Relaxed structures from a DFT study of randomly placed Hf vacancies in HfN (Fm-3m); 5.8 per 100 lattice sites, or 12% of the Hf sites

They can include metastable forms, forms that only their symmetry keeps from distorting, and reference structures, such as a clean host or a free molecule. Many lattices were held, and may come from another functional. Learned potentials proposed many of the starting structures, and made any amorphous part.

A periodic cell (92 Hf and 104 N atoms), relaxed in PBEsol with the lattice free:
196
Lattice="6.7141 -8.9268 6.7312 -11.1843 -6.6888 0.0024 4.4759 -6.6884 -11.2096" pbc="T T T"
N -4.474 -15.536 -8.973
N -6.61 -13.377 -8.964
N -2.225 -13.381 -9.01
Hf -0.025 -13.394 -8.958
Hf -4.409 -13.34 -9.003
Hf 2.185 -11.173 -8.954
N -4.477 -11.128 -8.976
Hf -2.217 -11.089 -9.043
N -0.009 -11.137 -8.976
N 2.236 -9.006 -8.981
Hf -0.019 -8.871 -9.042
Hf 4.478 -8.912 -8.976
N -2.237 -8.898 -8.948
N -4.482 -8.901 -6.871
Hf -2.313 -17.82 -6.77
Hf -4.481 -15.627 -6.772
Hf 6.749 -13.49 -6.809
Hf -2.238 -13.379 -6.757
N -2.247 -11.129 -6.753
Hf 4.532 -11.143 -6.787
N 0.015 -8.904 -6.839
Hf 4.457 -6.696 -6.762
N -0.012 -17.874 -6.716
N -2.248 -15.6 -6.699
Hf -0.011 -15.628 -6.695
N 2.231 -15.616 -6.695
N -0.014 -13.366 -6.687
Hf 2.22 -13.379 -6.688
N 4.493 -13.387 -6.715
N -4.473 -13.349 -6.729
N -6.691 -11.149 -6.707
Hf -4.469 -11.08 -6.699
Hf -0.018 -11.077 -6.726
N 2.236 -11.143 -6.733
Hf -2.239 -8.895 -6.7
Hf 2.207 -8.882 -6.745
N 4.464 -8.917 -6.741
Hf 0.023 -6.742 -6.711
Hf 2.253 -4.503 -6.731
N 6.71 -11.183 -6.637
N 2.232 -6.695 -6.648
N -2.211 -8.892 -4.683
N -2.243 -13.364 -4.594
N -6.833 -8.914 -4.634
N 0.006 -20.089 -4.487
Hf 2.302 -20.055 -4.497
N -2.261 -17.876 -4.494
N 2.149 -17.852 -4.484
Hf -0.074 -17.848 -4.478
N 6.808 -17.834 -4.505
N -4.448 -15.605 -4.487
N -0.016 -15.612 -4.459
Hf 2.238 -15.635 -4.479
N 8.956 -15.626 -4.47
Hf 11.113 -15.628 -4.478
N 4.453 -15.518 -4.459
Hf 8.939 -13.504 -4.497
N 2.21 -13.36 -4.477
N 6.709 -13.401 -4.476
Hf 4.488 -13.347 -4.48
N -4.455 -11.203 -4.471
N -0.024 -11.213 -4.467
Hf 2.162 -11.097 -4.496
N 4.465 -11.135 -4.501
Hf -2.229 -10.935 -4.459
N 2.316 -8.915 -4.514
Hf 4.53 -8.924 -4.488
N -4.46 -6.77 -4.473
N 4.497 -6.656 -4.486
N 0 -6.615 -4.471
N 2.274 -4.471 -4.498
Hf 0.017 -4.43 -4.472
Hf 6.79 -15.652 -4.448
Hf -2.246 -15.588 -4.445
Hf -4.401 -13.387 -4.413
Hf -0.088 -13.38 -4.411
Hf 6.734 -11.147 -4.431
Hf -6.649 -11.013 -4.412
Hf -2.284 -6.889 -4.439
Hf 2.206 -6.729 -4.444
N -2.248 -11.068 -2.433
Hf -0.046 -20.119 -2.252
N -0.005 -17.853 -2.256
Hf 2.289 -17.84 -2.34
Hf 4.422 -15.642 -2.298
Hf 2.255 -13.347 -2.268
Hf 2.194 -8.96 -2.303
N 4.491 -8.919 -2.258
Hf -4.472 -6.967 -2.334
Hf -0.05 -6.843 -2.279
N -6.645 -6.617 -2.258
Hf -2.344 -4.458 -2.338
Hf 2.261 -4.416 -2.292
Hf -2.248 -17.859 -2.245
N -2.226 -15.665 -2.22
Hf -4.407 -15.569 -2.231
Hf -0.023 -15.568 -2.223
N 2.214 -15.59 -2.221
N 6.61 -15.617 -2.22
Hf 6.75 -13.46 -2.208
N -4.536 -13.356 -2.238
N 4.493 -13.39 -2.217
N 0.062 -13.341 -2.225
N 8.946 -13.35 -2.234
N -6.721 -11.232 -2.224
N 6.726 -11.174 -2.207
Hf -0.248 -11.077 -2.186
N 2.212 -11.145 -2.242
Hf 4.49 -11.143 -2.226
Hf -4.297 -11.005 -2.239
N -9.034 -8.925 -2.228
N 2.194 -6.701 -2.216
Hf 4.453 -6.705 -2.244
N -2.243 -6.625 -2.246
N -0.031 -4.47 -2.241
Hf -0.088 -2.165 -2.242
N 0.112 -8.926 -2.08
N -4.449 -8.96 -2.035
N 2.229 -13.373 -0.086
Hf -4.33 -13.323 -0.064
N 2.249 -8.93 -0.099
Hf -6.658 -6.809 -0.056
N 2.223 -4.482 -0.088
N -2.235 -17.861 -0.005
Hf 0.05 -17.836 -0.012
N -4.44 -15.582 0
Hf -2.197 -15.615 -0.019
N 0.018 -15.586 0.028
N 4.476 -15.607 0.034
N 6.699 -13.401 0.03
Hf -0.038 -13.331 0.004
N -4.539 -11.163 -0.013
N 4.479 -11.153 0.041
Hf -6.78 -11.134 0.001
N 0.057 -11.148 -0.005
Hf 6.705 -11.144 -0.002
Hf -8.936 -8.964 -0.001
Hf -4.39 -9.006 -0.007
Hf 4.431 -8.914 -0.006
N -8.914 -6.701 -0.009
N -4.452 -6.723 -0.021
Hf -2.243 -6.73 -0.042
N -0.018 -6.709 -0.002
N 4.497 -6.687 -0.001
N -6.685 -4.566 -0.039
N -2.249 -4.463 -0.011
Hf 0.034 -4.464 0.034
Hf -4.504 -4.384 0.012
N 0.016 -2.241 -0.004
Hf -2.199 -2.136 0
Hf 2.235 -15.614 0.128
Hf 4.419 -13.386 0.091
Hf 2.272 -11.129 0.099
N -6.705 -8.968 0.11
Hf -0.043 -8.964 0.064
Hf 2.226 -6.718 0.086
N -2.22 -13.506 0.163
N -2.222 -8.795 0.202
N 4.633 -8.897 2.092
N -4.468 -13.381 2.233
N -6.617 -11.186 2.245
Hf -4.418 -11.174 2.23
Hf 0.084 -11.143 2.197
N 2.229 -11.09 2.248
N -0.089 -4.481 2.232
Hf -2.213 -17.842 2.311
Hf 0.111 -15.67 2.276
Hf -4.464 -15.602 2.287
N -2.193 -15.618 2.265
N -0.064 -13.377 2.261
N 4.567 -13.363 2.26
Hf -2.217 -13.342 2.27
N 6.695 -11.125 2.254
Hf 4.377 -11.033 2.278
Hf -6.746 -8.982 2.278
Hf -2.264 -8.975 2.28
N -4.491 -8.946 2.268
N -0.104 -8.931 2.288
Hf 4.387 -6.762 2.264
N -2.231 -6.701 2.256
Hf 0.107 -6.725 2.259
N 2.245 -6.747 2.251
N -2.224 -11.168 2.378
N 0.034 -11.145 4.411
Hf 2.251 -11.034 4.423
Hf -2.116 -15.674 4.499
N -4.357 -15.608 4.494
Hf -4.525 -13.432 4.494
N -2.194 -13.409 4.497
Hf 0.112 -13.312 4.463
N 4.442 -11.218 4.481
Hf -0.003 -8.967 4.51
N 4.465 -6.64 4.469
N 2.251 -13.345 4.589
Hf -2.172 -11.163 4.58
N 2.094 -8.919 4.656

A periodic cell (92 Hf and 104 N atoms), relaxed in PBEsol with the lattice free:
196
Lattice="-11.1939 -0.0043 -6.7197 -4.4615 8.9499 8.9386 4.4839 8.9867 -8.9644" pbc="T T T"
Hf -6.714 8.981 -15.613
Hf -4.439 8.969 -13.483
N -6.682 8.972 -13.381
N -4.447 8.968 -11.262
Hf -8.907 6.723 -11.207
N -6.666 6.74 -11.184
N -8.915 8.963 -11.177
Hf -2.265 9.011 -11.169
N 0.017 8.981 -11.198
Hf -8.912 11.197 -11.179
N -6.683 11.199 -11.152
Hf -4.458 11.185 -11.202
N -8.919 13.47 -11.18
Hf -4.435 6.752 -11.148
Hf -6.621 8.96 -11.136
N -4.462 11.378 -9.085
Hf -8.965 4.468 -9.013
N -6.691 4.453 -8.974
N -8.943 6.717 -8.977
Hf -2.236 6.782 -8.97
N -2.148 9.008 -8.961
N -8.889 11.202 -8.959
N -6.676 13.459 -9.043
N -4.444 6.579 -8.948
Hf -6.624 6.739 -8.948
Hf -8.956 8.954 -8.947
N -6.751 8.974 -8.936
Hf 0.044 9.046 -8.935
N 2.267 8.973 -8.944
Hf -2.338 11.197 -8.925
Hf -8.859 13.454 -8.93
Hf -6.571 11.2 -8.839
N -6.686 2.253 -6.754
N -8.975 4.491 -6.76
N -2.22 6.898 -6.843
N -8.947 8.954 -6.751
N -6.783 11.026 -6.758
Hf -2.207 13.407 -6.753
N -4.322 13.648 -6.764
N -6.67 15.811 -6.758
Hf -8.962 2.254 -6.709
Hf -6.748 4.449 -6.729
N -4.531 4.411 -6.725
Hf -11.199 4.498 -6.7
Hf -8.981 6.737 -6.736
N -6.663 6.704 -6.729
Hf -0.126 6.741 -6.733
N 2.233 6.74 -6.704
N -4.433 8.702 -6.681
Hf -6.417 8.923 -6.74
Hf -2.446 9.03 -6.672
N -0.015 8.968 -6.721
Hf 2.267 8.97 -6.702
Hf -8.927 11.209 -6.743
N -2.162 11.202 -6.735
Hf 0.066 11.203 -6.711
N 2.292 11.196 -6.672
Hf -11.174 13.439 -6.732
N -8.962 13.446 -6.743
Hf -8.865 15.649 -6.738
N -11.158 15.678 -6.742
Hf -4.299 6.653 -6.642
Hf -6.56 11.2 -4.668
Hf -4.514 13.479 -4.667
Hf -0.229 4.454 -4.563
N -11.061 8.976 -4.637
Hf -2.347 11.241 -4.552
Hf -8.852 13.433 -4.557
Hf -6.679 15.679 -4.552
Hf -11.177 2.223 -4.471
N -8.974 2.245 -4.475
Hf -6.752 2.243 -4.488
N -4.535 2.228 -4.503
Hf -4.232 4.391 -4.541
N -11.201 4.524 -4.481
Hf -8.971 4.491 -4.509
N -6.709 4.463 -4.5
N -4.589 6.495 -4.483
N -8.965 6.736 -4.488
Hf -6.684 6.719 -4.526
N 0.091 6.71 -4.505
Hf -0.018 8.947 -4.51
Hf -8.937 8.969 -4.483
N -6.743 8.962 -4.55
N -2.105 9.145 -4.514
Hf -11.152 11.109 -4.466
N -8.867 11.198 -4.502
N 0.008 11.197 -4.488
N -11.144 13.422 -4.502
N -6.665 13.436 -4.456
Hf 0.049 13.412 -4.488
N -2.223 13.469 -4.5
Hf -11.13 15.681 -4.495
N -8.905 15.67 -4.486
N -4.428 15.718 -4.511
Hf -11.225 6.861 -4.445
N -4.447 11.374 -4.399
N -2.223 4.444 -4.301
Hf -4.415 6.744 -2.397
Hf -2.321 8.941 -2.401
N -6.666 11.194 -2.405
N -4.451 13.476 -2.355
Hf -4.426 2.233 -2.264
Hf -0.041 2.194 -2.294
Hf -11.172 4.446 -2.283
Hf -6.708 4.466 -2.266
N -4.457 4.49 -2.269
N -0.008 4.479 -2.286
N -6.682 6.718 -2.284
Hf -0.065 6.739 -2.306
Hf -8.97 6.798 -2.263
N -8.814 8.968 -2.267
Hf -6.579 8.996 -2.327
N -0.031 8.964 -2.282
Hf -8.877 11.15 -2.26
Hf -4.489 11.232 -2.256
N -2.25 11.203 -2.267
Hf -0.001 11.203 -2.259
N -11.176 11.266 -2.277
N -8.885 13.421 -2.265
Hf -11.135 13.461 -2.268
N -6.673 15.68 -2.276
N -2.207 15.702 -2.258
Hf 0.024 15.728 -2.28
N -6.7 2.24 -2.224
N -8.953 4.504 -2.248
Hf -2.235 4.486 -2.238
N -11.187 6.652 -2.247
N -2.251 6.747 -2.154
N -4.444 8.953 -2.171
Hf -6.63 13.388 -2.222
Hf -2.277 13.453 -2.218
N 0.023 13.46 -2.248
Hf -4.448 15.671 -2.225
N -2.225 2.226 -2.13
N -13.449 8.938 -2.093
N -6.697 8.835 -0.205
N -2.277 8.997 -0.137
Hf -11.206 11.124 -0.102
N -13.443 11.183 -0.077
N -4.376 11.154 -0.097
N -6.774 13.554 -0.12
N 0.001 2.243 -0.017
N -4.504 2.255 -0.004
N -6.722 4.471 -0.012
Hf -4.448 4.461 0.021
N -2.229 4.523 0.022
N -13.405 6.718 -0.031
Hf -6.67 6.732 0.028
N -0.031 6.75 -0.005
Hf -11.164 6.772 -0.015
N -8.916 6.752 -0.025
N -4.466 6.754 0.004
Hf -13.417 8.957 -0.032
Hf -8.843 9.001 -0.034
Hf -0.071 8.971 -0.032
N -8.987 11.175 -0.024
N -0.007 11.207 -0.002
Hf -8.88 13.334 0.022
N -2.179 13.432 -0.01
Hf -2.26 15.652 0.002
N -4.48 15.783 -0.012
Hf -2.235 2.25 0.069
Hf -8.994 4.505 0.107
Hf -2.263 6.815 0.085
N -11.143 8.974 0.078
Hf -2.248 11.193 0.09
Hf -4.578 9.074 0.152
Hf -5.536 12.415 1.029
N -6.669 6.645 2.231
Hf -8.906 6.81 2.213
N -13.428 8.939 2.205
N -4.549 8.862 2.173
N -8.988 8.999 2.217
Hf -8.69 11.151 2.202
N -6.645 11.215 2.199
N -2.088 11.317 2.211
Hf -2.25 13.446 2.209
Hf -2.23 4.442 2.26
N -4.457 4.5 2.257
N -2.239 6.667 2.271
Hf -4.469 6.849 2.313
Hf -11.2 9.019 2.256
N -4.386 13.567 2.285
Hf -5.574 10.02 3.434
Hf -2.244 10.947 4.292
Hf -6.668 6.726 4.425
Hf -2.213 6.925 4.428
Hf -8.911 9.002 4.427
N -2.216 13.422 4.432
N -4.45 6.63 4.487
N -11.148 8.948 4.48
N -4.353 11.279 4.537
N -6.8 8.855 4.594
Hf -6.665 8.982 6.701
N -4.473 8.948 6.809

A periodic cell (92 Hf and 104 N atoms), relaxed in PBEsol with the lattice free:
196
Lattice="0.0007 -8.9404 8.9539 -4.4779 8.9241 8.9372 -13.4514 -2.2348 -2.2393" pbc="T T T"
Hf -11.216 -2.145 -0.104
N -13.44 -2.317 0.003
Hf -6.772 -2.249 0.009
N -8.998 -2.228 0.076
N -11.095 -0.023 0.101
N -2.282 -0.017 0.093
N -8.967 -0.008 2.124
N -8.979 -4.474 2.156
Hf -13.44 -2.193 2.221
N -11.208 -2.238 2.217
N -2.234 -2.245 2.204
N -4.499 -0.005 2.232
Hf -13.444 2.183 2.201
N -13.424 -4.466 2.262
Hf -11.162 -4.469 2.288
Hf -6.801 -4.469 2.291
N -6.734 -2.239 2.252
Hf -4.469 -2.236 2.255
Hf -11.207 -0.016 2.279
Hf -6.801 -0.015 2.292
Hf -2.203 0.031 2.282
Hf -9.008 2.166 2.269
Hf -8.982 -2.231 2.354
N -13.443 -0.002 2.365
N -13.438 -6.697 4.422
Hf -2.209 -2.219 4.442
N -13.455 2.24 4.407
Hf -6.773 2.178 4.415
Hf -2.181 2.245 4.403
N -8.975 -6.821 4.495
Hf -6.756 -6.636 4.489
N -11.3 -4.484 4.468
N -6.632 -4.452 4.482
Hf -4.404 -4.467 4.486
N -2.205 -4.478 4.504
N -13.446 -2.219 4.48
Hf -11.124 -2.214 4.493
N -8.968 -2.223 4.489
Hf -6.812 -2.232 4.478
N -4.473 -2.231 4.498
N -11.311 -0.001 4.481
N -6.627 -0.004 4.484
Hf -4.426 0.004 4.475
N -2.201 0.013 4.511
Hf -11.202 2.163 4.531
N -4.47 2.231 4.476
N -8.979 2.306 4.482
N -11.213 4.392 4.467
N -15.658 4.474 4.502
N -6.726 4.464 4.486
Hf -13.442 -8.909 4.58
Hf -11.215 -6.722 4.576
Hf -13.505 -4.499 4.595
Hf -13.538 0.059 4.638
Hf -15.662 2.192 4.597
Hf -13.401 4.523 4.556
N -13.66 -9.123 6.55
Hf -8.939 -6.678 6.647
Hf -11.146 -4.447 6.64
Hf -8.93 -2.215 6.605
N -2.236 -2.224 6.649
N -6.705 2.201 6.613
N -2.243 2.253 6.631
N -8.811 -8.815 6.687
N -6.692 -6.713 6.711
Hf -4.458 -6.738 6.721
N -11.071 -6.579 6.684
N -2.239 -6.587 6.719
N -4.462 -4.476 6.718
Hf -6.758 -4.445 6.668
N -13.281 -4.331 6.691
Hf -13.585 -2.221 6.688
N -11.166 -2.214 6.69
N -6.71 -2.224 6.726
N -13.279 -0.106 6.726
Hf -11.137 0.024 6.66
Hf -6.74 0.027 6.72
N -4.479 -0.006 6.706
Hf -8.893 2.198 6.699
N -15.838 2.337 6.698
N -11.097 2.253 6.701
Hf -6.702 4.365 6.743
Hf -15.568 4.46 6.694
N -13.422 4.501 6.685
Hf -11.277 4.527 6.659
N -8.959 4.459 6.703
N -4.459 4.453 6.709
N -15.863 6.581 6.73
N -6.688 6.607 6.7
Hf -4.498 6.716 6.731
N -8.937 -4.451 6.8
Hf -4.437 -2.231 6.762
N -8.935 0.006 6.799
Hf -2.243 0.018 6.807
Hf -4.469 2.217 6.8
N -11.027 6.675 6.84
Hf -2.19 -4.394 6.873
Hf -11.372 -6.902 8.723
Hf -8.991 -9.014 8.793
Hf -13.48 -4.475 8.792
Hf -15.7 -2.235 8.814
Hf -13.488 0.032 8.81
Hf -15.647 2.174 8.798
Hf -13.455 4.48 8.815
N -6.736 -8.964 8.926
Hf -4.477 -8.958 8.922
N -9.047 -6.737 8.923
Hf -6.755 -6.734 8.936
N -4.503 -6.725 8.942
N -11.231 -4.511 8.919
N -6.758 -4.502 8.935
Hf -6.786 -2.286 8.946
N -13.456 -2.224 8.907
Hf -11.2 -2.218 8.872
N -8.995 -2.23 8.945
N -4.587 -2.244 8.947
N -6.739 -0.103 8.922
N -11.22 0.009 8.937
Hf -4.434 0.032 8.939
N -2.258 -0.006 8.936
Hf -11.296 2.235 8.869
N -9.063 2.221 8.942
N -4.509 2.201 8.929
Hf -4.533 4.339 8.938
Hf -8.934 4.417 8.936
N -15.688 4.457 8.935
N -11.217 4.45 8.929
N -6.747 4.531 8.929
N -8.948 6.677 8.949
N -4.513 6.679 8.938
Hf -6.725 6.757 8.902
Hf -0.04 -8.885 8.983
Hf -2.213 -6.751 8.958
N -13.463 -6.58 9.024
N -2.385 -4.606 8.956
N -15.67 -4.496 9.006
Hf -9 -4.49 8.987
Hf -4.504 -4.448 8.955
N -15.682 -0.004 8.987
Hf -8.938 0.045 8.987
N -13.477 2.221 9.012
Hf -2.136 -4.478 11.05
N -11.217 -2.247 11.087
Hf -4.423 -2.244 11.127
Hf -6.706 0.039 11.094
Hf -4.477 2.21 11.055
Hf -6.713 4.394 11.12
N -4.458 4.415 11.14
Hf -4.474 6.641 11.147
N -15.672 -6.709 11.166
N -11.232 -6.72 11.153
N -6.781 -6.728 11.158
Hf -4.54 -6.715 11.177
N -2.331 -6.695 11.162
Hf -15.665 -4.468 11.226
N -13.449 -4.473 11.171
Hf -11.236 -4.459 11.22
N -8.998 -4.494 11.21
Hf -6.748 -4.481 11.192
N -4.455 -4.476 11.178
N -15.69 -2.241 11.179
Hf -13.42 -2.243 11.179
Hf -9.015 -2.237 11.242
N -6.721 -2.227 11.186
Hf -15.678 -0.032 11.179
N -13.455 -0.008 11.188
Hf -11.222 -0.039 11.233
N -8.962 -0.006 11.208
N -4.476 -0.013 11.174
N -15.687 2.214 11.186
N -11.216 2.215 11.166
Hf -8.935 2.229 11.158
N -8.978 4.453 11.179
N -6.72 2.217 11.279
Hf -13.461 2.253 11.268
N -13.577 -2.253 13.276
N -6.703 -0.014 13.339
Hf -4.46 -4.482 13.415
Hf -9.014 -4.403 13.429
N -8.86 -2.224 13.434
N -4.43 -2.24 13.421
N -15.673 -0.013 13.372
N -11.204 0.047 13.43
Hf -8.93 -0.042 13.437
N -8.947 2.22 13.425
N -4.463 2.217 13.428
Hf -4.478 4.447 13.376
Hf -6.65 -2.199 13.461
Hf -13.427 -0.138 13.516
Hf -4.492 -0.005 13.458
Hf -6.696 2.169 13.509
Hf -15.658 -2.197 13.586
Hf -8.891 -2.228 15.629
Hf -11.21 -0.19 15.571
N -4.369 -0.018 15.644
N -9.029 -0.011 15.658
